Relaxed crystal structures

ErBi2O4Cl (P4/mmm), relaxed in r2SCAN+rVV10:
{"group": "P4/mmm", "cell": {"a": 3.831, "c": 8.857}, "sites": [["Er", "1a", 0, 0, 0], ["Bi", "2h", 0.5, 0.5, 0.279], ["O", "4i", 0, 0.5, 0.1526], ["Cl", "1b", 0, 0, 0.5]]}

BiPdO2Cl (P4mm), relaxed in r2SCAN+rVV10:
{"group": "P4mm", "cell": {"a": 3.921, "c": 6.183}, "sites": [["Bi", "1b", 0.5, 0.5, 0.796], ["O", "2c", 0.5, 0, -0.003], ["Pd", "1a", 0, 0, 0.0792], ["Cl", "1a", 0, 0, 0.5572]]}

BiPdO2Cl (I4mm), relaxed in r2SCAN+rVV10:
{"group": "I4mm", "cell": {"a": 3.929, "c": 10.595}, "sites": [["Bi", "2a", 0.5, 0.5, 0.89], ["O", "4b", 0.5, 0, 0.008], ["Pd", "2a", 0, 0, 0.0562], ["Cl", "2a", 0, 0, 0.7589]]}

BiCdO2Cl (Amm2), relaxed in r2SCAN+rVV10:
{"group": "Amm2", "cell": {"a": 4.074, "b": 3.741, "c": 12.31}, "sites": [["Bi", "2b", 0.5, 0.5, 0.912], ["O", "2b", 0.5, 0, 0.0097], ["O", "2a", 0, 0.5, 0.9856], ["Cd", "2a", 0, 0, 0.0904], ["Cl", "2a", 0, 0.5, 0.2469]]}

BiMgO2Cl (Amm2), relaxed in r2SCAN+rVV10:
{"group": "Amm2", "cell": {"a": 4.013, "b": 3.574, "c": 11.778}, "sites": [["Bi", "2b", 0.5, 0.5, 0.9167], ["O", "2b", 0.5, 0, 0.0286], ["O", "2a", 0, 0.5, -0.0043], ["Mg", "2a", 0, 0, 0.0806], ["Cl", "2a", 0, 0.5, 0.2475]]}

CaBiO2Cl (Amm2), relaxed in r2SCAN+rVV10:
{"group": "Amm2", "cell": {"a": 4.049, "b": 3.824, "c": 12.57}, "sites": [["Bi", "2b", 0.5, 0.5, 0.919], ["O", "2b", 0.5, 0, 0.0105], ["O", "2a", 0, 0.5, 0.9943], ["Ca", "2a", 0, 0, 0.0928], ["Cl", "2a", 0, 0.5, 0.259]]}
